Relaxed surfaces of PrPdSn (P-62m)

Miller indices refer to the conventional cell with roughly a = 7.7 Å, c = 4.2 Å. A slab's termination, or an adsorbate's site, needn't be the most stable one. Unless it was free, the lattice is the bulk crystal's, which may come from another functional.

A (11-21) slab (12 Pd, 12 Pr and 12 Sn atoms), relaxed in r2SCAN with the first 18 atoms held:
36
Lattice="8.711 0 0 -1.3759 8.6017 0 0 0 25.4204" pbc="T T F"
Sn 0.155 0.181 10.596
Pd 1.986 2.329 10.6
Pr 5.359 6.285 11.093
Sn 4.657 2.913 11.305
Sn 2.141 5.059 11.305
Pr 7.925 3.29 11.761
Pr 1.997 8.345 11.761
Pd 6.342 0.627 12.008
Pd -0.383 6.361 12.008
Sn 2.141 2.511 13.413
Pd 3.973 4.659 13.416
Pr 0.011 0.012 13.91
Sn 6.643 5.243 14.122
Sn 4.127 7.388 14.122
Pr 5.359 2.072 14.577
Pr 1.2 5.619 14.577
Pd 2.98 0.089 14.824
Pd -0.383 2.956 14.824
Sn 5.551 6.509 7.826
Pd 7.312 8.574 7.994
Sn 2.69 0.65 8.369
Sn 0.217 2.759 8.369
Pr 3.41 3.999 8.37
Pr 5.953 1.014 8.889
Pr 0.061 6.038 8.889
Pd 6.368 4.073 9.219
Pd 3.016 6.932 9.219
Pd 6.036 7.078 16.144
Sn 4.143 4.859 16.438
Pr 1.99 2.333 16.656
Sn 7.58 1.108 17.095
Sn -0.103 7.66 17.095
Pr 7.311 4.43 17.282
Pr 3.22 7.919 17.282
Pd 5.076 2.37 17.396
Pd 1.539 5.386 17.396

A (21-30) slab (15 Pd, 15 Pr and 15 Sn atoms), relaxed in r2SCAN with the first 14 atoms held:
45
Lattice="4.1598 0 0 0 20.2497 0 0 0 27.2512" pbc="T T F"
Pr 0 10.632 11.516
Pd 0 0 11.955
Pd 2.08 15.91 12.79
Pr 0 2.982 12.988
Sn 2.08 8.675 13.211
Pd 2.08 11.571 13.626
Sn 2.08 0.361 13.83
Sn 2.08 5.428 13.836
Pr 0 13.868 13.867
Pr 0 17.864 14.021
Pd 0 7.232 14.461
Pd 2.08 2.893 15.296
Pr 0 10.214 15.494
Sn 2.08 15.907 15.716
Pd 2.08 1.38 8.063
Pr 0 8.763 8.154
Sn 2.08 14.401 8.343
Sn 2.08 11.212 8.687
Sn 2.08 6.149 8.78
Pr 0 19.62 8.837
Pr 0 3.469 8.942
Pd 2.08 17.277 8.856
Pd 0 12.91 9.44
Pd 2.08 8.662 10.283
Pr 0 15.964 10.487
Sn 2.08 1.456 10.759
Pd 2.08 4.297 11.051
Sn 2.08 13.36 11.27
Sn 2.08 18.481 11.348
Pr 0 6.61 11.399
Pd 2.08 18.748 16.185
Pr 0 0.826 16.341
Sn 2.08 7.627 16.287
Sn 2.08 12.641 16.353
Pr 0 4.798 16.555
Pd 0 14.431 16.837
Pd 2.08 10.112 17.871
Pr 0 17.358 18.131
Sn 2.08 2.926 18.33
Pd 2.08 5.785 18.397
Pr 0 8.058 18.718
Sn 2.08 14.766 18.775
Pr 0 12.149 18.938
Sn 2.08 19.816 18.886
Pd 0 1.319 19.076

A (10-10) slab (6 Pd, 6 Pr and 6 Sn atoms), relaxed in r2SCAN:
18
Lattice="4.1598 0 0 0 7.6537 0 0 0 27.6545" pbc="T T F"
Pr 0 6.1 7.963
Pd 2.08 3.87 8.514
Sn 2.08 0.956 8.735
Pr 0 3.095 10.469
Sn 2.08 5.768 10.561
Pd 0 7.65 10.561
Sn 2.08 0.953 12.172
Pd 2.08 3.821 12.693
Pr 0 6.055 13.268
Pr 0 2.228 14.386
Pd 2.08 7.648 14.962
Sn 2.08 4.78 15.482
Sn 2.08 1.941 17.093
Pd 0 3.823 17.093
Pr 0 6.921 17.186
Sn 2.08 4.782 18.919
Pd 2.08 0.043 19.14
Pr 0 2.273 19.691

A (20-21) slab (24 Pd, 24 Pr and 24 Sn atoms), relaxed in r2SCAN with the first 34 atoms held:
72
Lattice="11.3046 0 0 -5.1818 14.4036 0 0 0 25.9282" pbc="T T F"
Pr 7.645 5.14 11.214
Pd 4.592 5.719 11.236
Pr 5.054 12.342 11.214
Pd 2.001 12.921 11.236
Sn 0.238 1.1 11.665
Pd 3.061 1.101 11.668
Sn 5.238 2.899 11.671
Pr 1.993 4.071 11.668
Sn -2.353 8.302 11.665
Pd 0.47 8.303 11.668
Sn 2.647 10.101 11.671
Pr -0.598 11.273 11.668
Pr 8.259 1.294 12.123
Pd -1.06 3.686 12.1
Pr 5.669 8.496 12.123
Pd -3.651 10.887 12.1
Sn 2.647 7.058 12.964
Sn 0.056 14.259 12.964
Pr -0.598 6.242 13.806
Pd 7.653 6.82 13.828
Pr -3.189 13.444 13.806
Pd 5.063 14.022 13.828
Sn 3.3 2.201 14.257
Pd 6.123 2.203 14.26
Sn 8.3 4 14.263
Pr 5.054 5.172 14.26
Sn 0.709 9.403 14.257
Pd 3.532 9.405 14.26
Sn 5.709 11.202 14.263
Pr 2.463 12.374 14.26
Pr 0.016 2.396 14.715
Pd 2.001 4.787 14.692
Pr -2.575 9.598 14.715
Pd -0.59 11.989 14.692
Sn 7.708 5 7.806
Pr 4.672 3.976 8.72
Pr 2.174 11.272 8.753
Sn 2.196 1.716 8.941
Pd 1.585 4.493 8.933
Sn 5.849 7.116 8.944
Sn -0.336 8.948 8.937
Pd -0.938 11.695 8.939
Sn 8.427 0.02 8.996
Pr 10.199 3.003 9.041
Pr -3.566 10.09 9.12
Pd 8.648 7.164 9.207
Pd 11.151 0.092 9.266
Pd 7.216 2.612 9.514
Pr 2.587 7.37 9.543
Pr 5.194 0.193 9.559
Pd 4.615 9.662 9.623
Sn -3.036 13.187 10.199
Sn -0.42 5.99 10.268
Sn 8.284 0.966 15.674
Sn 5.722 8.225 15.725
Pd -0.526 7.809 16.306
Pr 5.048 0.138 16.374
Pd 1.954 0.717 16.404
Pr 2.506 7.344 16.375
Pd 9.256 3.314 16.724
Pd 6.638 10.68 16.67
Pr 8.099 6.173 16.794
Sn -2.516 12.352 16.928
Pr 5.518 13.505 16.911
Sn 6.384 3.218 16.976
Sn 0.147 5.065 16.985
Pd 5.114 5.758 17.004
Sn 3.747 10.428 17.001
Pd 2.436 12.915 16.981
Pr 3.041 3.407 17.206
Pr 0.327 10.589 17.176
Sn 0.047 2.237 18.109

A (21-31) slab (15 Pd, 15 Pr and 15 Sn atoms), relaxed in r2SCAN with the first 18 atoms held:
45
Lattice="8.711 0 0 0.6105 11.2881 0 0 0 25.538" pbc="T T F"
Pd 6.342 4.256 10.792
Sn 2.67 0.741 10.973
Sn 7.49 9.207 10.968
Pr 5.938 1.22 11.32
Pr 5.359 6.912 12.072
Pr 1.997 9.073 12.205
Pd 4.966 9.991 12.223
Pd 1.986 2.958 12.581
Sn 2.141 5.777 12.583
Pd 8.328 7.214 12.939
Sn 0.155 0.877 13.114
Sn 4.657 3.7 13.119
Pr 7.925 4.178 13.466
Pr 7.346 9.87 14.218
Pr 3.373 0.744 14.351
Pd 6.342 1.661 14.369
Pd 3.973 5.917 14.727
Sn 4.127 8.736 14.729
Pr 1.39 0.942 7.944
Pr 6.779 3.146 8.046
Pd 0.93 3.858 8.146
Sn 7.543 11.096 8.145
Pd 7.285 8.292 8.506
Sn 1.297 9.062 8.715
Pd 4.419 1.24 8.801
Sn 5.508 6.217 8.753
Pr 4.585 9.507 9.145
Pr 3.397 3.997 9.914
Pr 8.761 6.142 9.994
Pd 3.002 7.063 10.073
Sn 8.85 2.772 10.528
Pd 9.285 11.254 10.491
Pd 1.611 10.158 15.101
Sn 2.166 3.863 15.397
Sn 6.641 6.639 15.401
Pr 1.177 7.131 15.694
Pd 8.307 4.584 16.223
Pr 8.735 1.539 16.31
Pr 5.299 3.744 16.503
Pd 6.121 9.025 16.69
Sn 5.647 0.475 16.999
Pd 3.096 1.701 17.003
Sn 4.248 6.937 17.299
Sn 8.649 9.778 17.493
Pr 3.207 10.036 17.617

A (20-21) slab (12 Pd, 12 Pr and 12 Sn atoms), relaxed in r2SCAN with the first 15 atoms held:
36
Lattice="7.6537 0 0 3.8268 10.6372 0 0 0 25.0866" pbc="T T F"
Pd 0 0 10.826
Pr 4.498 0 10.826
Sn 6.699 2.657 10.829
Sn 2.872 7.98 10.823
Pr 9.232 4.957 11.281
Pd 7.654 7.634 11.258
Sn 1.909 1.627 12.123
Pd 3.827 6.257 12.987
Pr 5.405 8.934 12.964
Sn 6.699 0.597 13.416
Pr 4.498 3.253 13.419
Pd 7.654 3.253 13.419
Sn 6.699 5.91 13.422
Pd 3.827 0.25 13.851
Pr 9.232 8.21 13.873
Pr 5.478 2.56 7.896
Sn 2.865 4.678 8.079
Sn 10.597 10.066 8.085
Pd 7.8 10.444 8.095
Pr 8.377 7.403 8.288
Pd 3.702 7.278 8.405
Pr 1.589 1.663 8.695
Pd 7.778 4.321 8.804
Sn 5.694 8.985 9.369
Pd 3.823 3.001 10.331
Pr 5.382 5.676 10.331
Sn 1.876 4.876 14.836
Pr 1.573 1.551 15.531
Pd 3.8 9.458 15.583
Pd 7.638 6.567 15.887
Pr 4.503 6.481 16.039
Pd 3.966 3.48 16.149
Sn 6.774 3.841 16.138
Sn 6.736 9.221 16.115
Pr 5.459 0.75 16.362
Sn 9.381 8.151 17.272

A (31-40) slab (18 Pd, 18 Pr and 18 Sn atoms), relaxed in r2SCAN with the first 21 atoms held:
54
Lattice="4.1598 0 0 0 27.5957 0 0 0 26.4766" pbc="T T F"
Pr 0 1.247 11.343
Pd 2.08 26.534 11.311
Pr 0 17.923 11.457
Pd 2.08 10.614 11.924
Sn 2.08 20.436 12.078
Sn 2.08 15.389 12.533
Pd 0 22.289 12.537
Sn 2.08 3.446 13
Pr 0 12.671 12.973
Pd 2.08 6.368 13.15
Pr 0 8.677 13.182
Pr 0 25.352 13.295
Pd 2.08 18.043 13.763
Sn 2.08 0.27 13.917
Pd 0 2.123 14.375
Sn 2.08 22.818 14.371
Sn 2.08 10.876 14.838
Pr 0 20.101 14.811
Pd 2.08 13.798 14.988
Pr 0 16.107 15.02
Pr 0 5.186 15.133
Pr 0 3.115 7.931
Sn 2.08 5.574 8.283
Pd 2.08 23.341 8.538
Sn 2.08 0.539 8.798
Pd 0 7.185 9.111
Pr 0 25.492 9.235
Sn 2.08 16.144 9.496
Pr 0 21.407 9.485
Pr 0 10.578 9.741
Pd 2.08 19.044 9.689
Pd 2.08 3.201 10.063
Sn 2.08 13.038 10.121
Sn 2.08 8.011 10.642
Pd 0 14.786 10.727
Pr 0 5.231 11.173
Sn 2.08 23.64 11.215
Pd 2.08 25.39 15.612
Sn 2.08 7.674 15.784
Pd 0 9.503 16.091
Sn 2.08 2.686 16.159
Pd 2.08 21.157 16.596
Pr 0 27.488 16.618
Sn 2.08 18.358 16.791
Pr 0 23.523 16.998
Pr 0 12.544 17.087
Pd 2.08 5.294 17.524
Sn 2.08 15.054 17.626
Pd 0 16.819 17.694
Sn 2.08 10.02 17.98
Pd 2.08 0.977 18.376
Pr 0 7.41 18.397
Pr 0 3.285 18.534
Sn 2.08 25.693 18.508

A (21-31) slab (15 Pd, 15 Pr and 15 Sn atoms), relaxed in r2SCAN with the first 18 atoms held:
45
Lattice="8.711 0 0 0.6105 11.2881 0 0 0 26.6482" pbc="T T F"
Pr 7.346 9.87 11.564
Pr 3.373 0.744 11.696
Pd 6.342 1.661 11.715
Pd 3.973 5.917 12.072
Sn 4.127 8.736 12.075
Pd 1.604 10.173 12.43
Sn 2.141 3.836 12.605
Sn 6.643 6.658 12.61
Pr 1.2 7.137 12.957
Pr 8.722 1.54 13.71
Pr 5.359 3.702 13.842
Pd 8.328 4.619 13.861
Sn 5.503 0.406 14.221
Pd 5.959 8.875 14.218
Pd 2.98 1.843 14.576
Sn 4.127 6.794 14.751
Sn 8.63 9.617 14.756
Pr 3.186 10.095 15.103
Pd 9.186 11.065 8.19
Sn 2.472 0.672 8.336
Sn 7.36 9.155 8.325
Pr 5.738 1.064 8.705
Pr 5.336 6.939 9.494
Pr 1.97 9.004 9.528
Pd 4.915 9.981 9.59
Sn 2.151 5.719 9.848
Pd 2.124 2.89 10.008
Pd 8.317 7.23 10.292
Sn 4.733 3.758 10.352
Sn 0.183 0.97 10.494
Pr 8.002 4.25 10.82
Pr 1.965 4.515 15.943
Pr 7.383 6.629 15.996
Pd 1.683 7.652 16.027
Pd 7.371 0.616 16.265
Sn 7.544 3.366 16.537
Pd 5.032 4.763 16.566
Sn 1.269 1.421 17
Sn 6.076 9.814 17.061
Pr 4.541 1.711 17.175
Pr 4.038 7.315 17.931
Pd 3.494 10.527 17.876
Pr 0.557 9.73 18.021
Sn 0.912 6.463 18.498
Pd 7.182 7.803 18.563

A (10-11) slab (9 Pd, 9 Pr and 9 Sn atoms), relaxed in r2SCAN with the first 11 atoms held:
27
Lattice="7.6537 0 0 3.8268 7.8255 0 0 0 25.8213" pbc="T T F"
Pr 5.405 5.51 10.995
Sn 1.909 1.106 11.303
Pr 9.232 4.526 11.612
Sn 10.526 7.531 12.182
Pd 7.654 7.06 12.478
Pr 4.498 2.211 13.065
Pd 7.654 2.211 13.065
Pd 3.827 5.188 13.652
Sn 6.699 4.717 13.948
Pr 5.405 7.722 14.518
Sn 1.909 3.317 14.827
Sn 5.704 6.852 7.965
Pr 1.533 2.448 8.279
Sn 3.004 5.357 8.622
Pd 7.686 4.993 9.057
Pr 4.57 0.036 9.544
Pd 7.625 0.017 9.648
Pd 3.781 2.997 10.147
Sn 6.615 2.574 10.25
Pr 9.223 6.717 15.181
Sn 6.541 1.865 15.899
Pd 3.744 1.397 16.04
Pr 4.561 4.386 16.513
Pd 7.647 4.41 16.503
Pd 4.028 7.398 16.997
Sn 6.757 6.784 17.483
Pr 1.473 1.988 17.771

A (31-40) slab (36 Pd, 36 Pr and 36 Sn atoms), relaxed in r2SCAN with the first 46 atoms held:
108
Lattice="4.1598 0 0 0 55.1914 0 0 0 26.6219" pbc="T T F"
Sn 2.08 16.183 11.307
Pr 0 25.407 11.28
Sn 2.08 43.779 11.307
Pr 0 53.003 11.28
Pd 2.08 19.105 11.457
Pr 0 21.414 11.488
Pd 2.08 46.7 11.457
Pr 0 49.009 11.488
Pr 0 10.493 11.602
Pr 0 38.089 11.602
Pd 2.08 3.184 12.069
Pd 2.08 30.78 12.069
Sn 2.08 13.006 12.224
Sn 2.08 40.602 12.224
Sn 2.08 7.959 12.678
Pd 0 14.859 12.682
Sn 2.08 35.555 12.678
Pd 0 42.455 12.682
Pr 0 5.241 13.118
Sn 2.08 23.612 13.145
Pr 0 32.837 13.118
Sn 2.08 51.208 13.145
Pr 0 1.247 13.327
Pd 2.08 26.534 13.295
Pr 0 28.843 13.327
Pd 2.08 54.13 13.295
Pr 0 17.923 13.44
Pr 0 45.518 13.44
Pd 2.08 10.614 13.908
Pd 2.08 38.209 13.908
Sn 2.08 20.436 14.062
Sn 2.08 48.031 14.062
Sn 2.08 15.389 14.516
Pd 0 22.289 14.521
Sn 2.08 42.984 14.516
Pd 0 49.885 14.521
Sn 2.08 3.446 14.983
Pr 0 12.671 14.956
Sn 2.08 31.042 14.983
Pr 0 40.267 14.956
Pd 2.08 6.368 15.133
Pd 2.08 33.964 15.133
Pr 0 8.677 15.165
Pr 0 36.273 15.165
Pr 0 25.352 15.279
Pr 0 52.948 15.279
Pd 2.08 4.521 7.995
Pr 0 6.646 8.005
Pr 0 23.274 8.066
Pr 0 50.879 8.061
Sn 2.08 25.745 8.407
Sn 2.08 53.355 8.395
Pd 2.08 15.908 8.639
Pd 2.08 43.5 8.638
Sn 2.08 20.706 8.94
Sn 2.08 48.299 8.922
Pd 0 27.366 9.237
Pd 0 54.968 9.23
Sn 2.08 8.836 9.382
Pr 0 18.063 9.372
Pr 0 45.656 9.376
Pr 0 13.968 9.618
Sn 2.08 36.305 9.64
Pr 0 41.561 9.615
Pr 0 3.055 9.712
Pd 2.08 11.639 9.828
Pd 2.08 39.203 9.829
Pr 0 30.745 9.883
Pd 2.08 23.37 10.199
Pd 2.08 50.968 10.179
Sn 2.08 33.202 10.264
Sn 2.08 5.62 10.489
Sn 2.08 0.569 10.806
Sn 2.08 28.182 10.779
Pd 0 7.461 10.885
Pd 0 34.95 10.873
Pd 2.08 45.622 15.647
Pd 2.08 17.96 15.753
Sn 2.08 0.303 15.884
Sn 2.08 27.838 15.929
Pd 0 2.103 16.25
Pd 0 29.667 16.235
Sn 2.08 22.852 16.303
Sn 2.08 50.451 16.419
Pd 2.08 13.726 16.741
Pd 2.08 41.298 16.738
Pr 0 20.06 16.763
Sn 2.08 10.922 16.932
Sn 2.08 38.512 16.929
Pr 0 47.814 16.858
Pr 0 16.097 17.138
Pr 0 43.619 17.107
Pr 0 5.109 17.234
Pr 0 32.707 17.232
Pd 2.08 53.153 17.373
Pd 2.08 25.457 17.67
Sn 2.08 7.627 17.783
Sn 2.08 35.215 17.772
Pd 0 36.975 17.842
Pd 0 9.388 17.853
Sn 2.08 30.184 18.126
Sn 2.08 2.557 18.171
Sn 2.08 45.718 18.444
Pd 2.08 21.143 18.523
Pr 0 27.574 18.542
Pr 0 55.168 18.468
Sn 2.08 18.263 18.649
Pr 0 23.448 18.68

A (30-31) slab (36 Pd, 36 Pr and 36 Sn atoms), relaxed in r2SCAN:
108
Lattice="7.6537 0 0 0 28.2608 0 0 0 27.2676" pbc="T T F"
Pr 4.506 28.042 7.978
Sn 2.943 11.319 8.219
Sn 6.641 25.447 8.177
Pd 7.61 27.966 8.191
Pr 5.473 9.233 8.344
Pr 1.624 23.436 8.419
Sn 1.843 1.712 8.661
Sn 5.552 16.02 8.807
Pd 0.173 11.032 8.899
Pd 3.909 25.307 8.983
Sn 6.754 6.203 9.128
Pd 3.976 6.64 9.067
Sn 2.915 20.418 9.192
Pd 0.141 20.831 9.17
Pr 1.569 8.508 9.271
Pr 5.384 22.692 9.358
Pr 4.416 3.698 9.699
Pr 0.642 17.86 9.679
Pd 0.048 3.59 9.837
Pr 5.379 12.88 9.933
Pd 3.792 17.818 9.88
Sn 2.904 15.182 10.056
Sn 6.666 1.117 10.235
Pr 1.551 26.908 10.282
Sn 1.88 5.487 10.615
Pd 7.623 15.038 10.605
Pd 3.817 0.79 10.656
Pd 3.848 10.165 10.682
Sn 5.702 19.637 10.664
Pd 7.64 24.293 10.746
Pr 1.588 12.355 11.104
Sn 6.675 9.958 11.208
Sn 2.869 24.034 11.326
Pr 5.427 26.418 11.293
Pd 0.003 7.323 11.675
Pr 4.507 7.354 11.734
Pd 3.827 21.446 11.799
Pr 0.661 21.496 11.842
Pr 1.578 2.381 12.139
Sn 6.663 4.738 12.117
Pr 5.38 16.52 12.154
Sn 2.81 18.883 12.184
Pd 3.818 13.865 12.533
Pd 3.82 4.447 12.625
Sn 1.91 9.19 12.609
Pd 7.621 18.582 12.623
Sn 5.726 23.307 12.738
Pd 7.645 28.04 12.662
Sn 6.69 13.595 12.986
Pr 1.55 15.964 13.095
Pr 5.387 1.858 13.214
Sn 2.896 27.772 13.152
Pd 0.004 11.015 13.578
Pr 4.49 11.036 13.566
Pr 0.664 25.137 13.702
Pd 3.831 25.158 13.69
Pr 1.561 6.054 14.054
Sn 6.723 8.401 14.116
Pr 5.377 20.208 14.173
Sn 2.863 22.578 14.282
Sn 1.899 12.866 14.53
Pd 7.647 3.465 14.643
Pd 3.818 8.133 14.605
Pd 3.794 17.591 14.644
Pd 7.645 22.308 14.734
Sn 5.737 26.983 14.659
Pr 5.405 5.531 15.129
Sn 6.637 17.29 15.084
Pr 1.553 19.653 15.113
Sn 2.837 3.174 15.151
Pr 4.488 14.676 15.426
Pr 0.68 0.558 15.534
Pd 0 14.726 15.468
Pd 3.83 0.589 15.593
Sn 6.696 12.138 15.941
Pr 1.6 9.754 15.975
Sn 2.848 26.215 16.06
Pr 5.414 23.817 16.163
Pd 3.814 11.879 16.522
Pd 7.644 7.122 16.612
Sn 1.875 16.536 16.603
Pd 0.021 26.008 16.586
Sn 5.707 2.425 16.653
Pd 3.797 21.134 16.662
Sn 2.84 6.795 17.032
Pr 5.377 9.265 16.986
Sn 6.731 20.99 17.211
Pr 1.552 23.293 17.334
Pd 3.875 4.322 17.431
Pd 7.619 18.355 17.388
Pr 0.589 4.214 17.568
Pr 4.469 18.313 17.588
Pr 1.557 13.481 17.91
Pr 5.395 27.664 17.996
Sn 2.927 1.709 18.139
Pd 3.968 15.342 18.098
Sn 6.742 15.755 18.076
Pd 0.149 1.272 18.201
Pd 0.082 10.866 18.285
Pd 4 25.14 18.369
Sn 1.725 20.152 18.461
Sn 5.67 6.2 18.606
Pr 5.45 12.737 18.849
Pr 1.646 26.94 18.924
Sn 6.77 24.854 19.049
Pd 3.783 8.207 19.077
Sn 2.815 10.726 19.091
Pr 0.679 8.131 19.289

A (30-31) slab (18 Pd, 18 Pr and 18 Sn atoms), relaxed in r2SCAN with the first 22 atoms held:
54
Lattice="7.6537 0 0 3.8268 14.1304 0 0 0 26.8051" pbc="T T F"
Sn 6.699 9.96 11.198
Pr 9.232 12.303 11.22
Pr 4.498 7.347 11.683
Pd 7.654 7.347 11.683
Pr 1.578 2.392 12.145
Sn 6.699 4.735 12.167
Pd 3.827 4.474 12.658
Sn 9.563 9.184 12.658
Pd 3.827 13.894 12.658
Sn 6.699 13.634 13.149
Pr 5.405 1.847 13.171
Pr 4.498 11.021 13.634
Pd 7.654 11.021 13.634
Pr 9.232 6.065 14.096
Sn 6.699 8.409 14.118
Pd 7.654 3.438 14.609
Pd 3.827 8.148 14.609
Sn 9.563 12.858 14.609
Sn 2.872 3.177 15.101
Pr 5.405 5.52 15.123
Pr 0.671 0.565 15.585
Pd 3.827 0.565 15.585
Pr 8.333 13.961 7.937
Sn 10.469 11.354 8.105
Pd 3.782 13.879 8.15
Pr 5.447 9.322 8.322
Sn 1.843 1.758 8.652
Pd 7.736 11.209 8.888
Pd 3.968 6.685 9.037
Sn 6.755 6.257 9.106
Pr 9.216 8.573 9.26
Pr 4.43 3.734 9.727
Pd 7.696 3.619 9.853
Sn 6.672 1.133 10.214
Pr 5.368 12.818 10.238
Pd 3.813 0.808 10.63
Sn 1.861 5.521 10.599
Pd 3.817 10.185 10.663
Sn 6.675 12.074 16.012
Pr 9.247 9.674 16.056
Pd 3.846 11.859 16.541
Pd 7.639 7.011 16.59
Sn 5.721 2.427 16.658
Sn 2.922 6.876 17.152
Pr 5.407 9.148 17.187
Pd 3.809 4.245 17.419
Pr 8.323 4.213 17.578
Pr 9.222 13.491 17.965
Sn 2.931 1.655 18.148
Pd 7.8 1.273 18.234
Pd 7.837 10.966 18.298
Sn 5.581 6.053 18.451
Pr 5.471 12.754 18.894
Sn 2.946 10.637 18.966
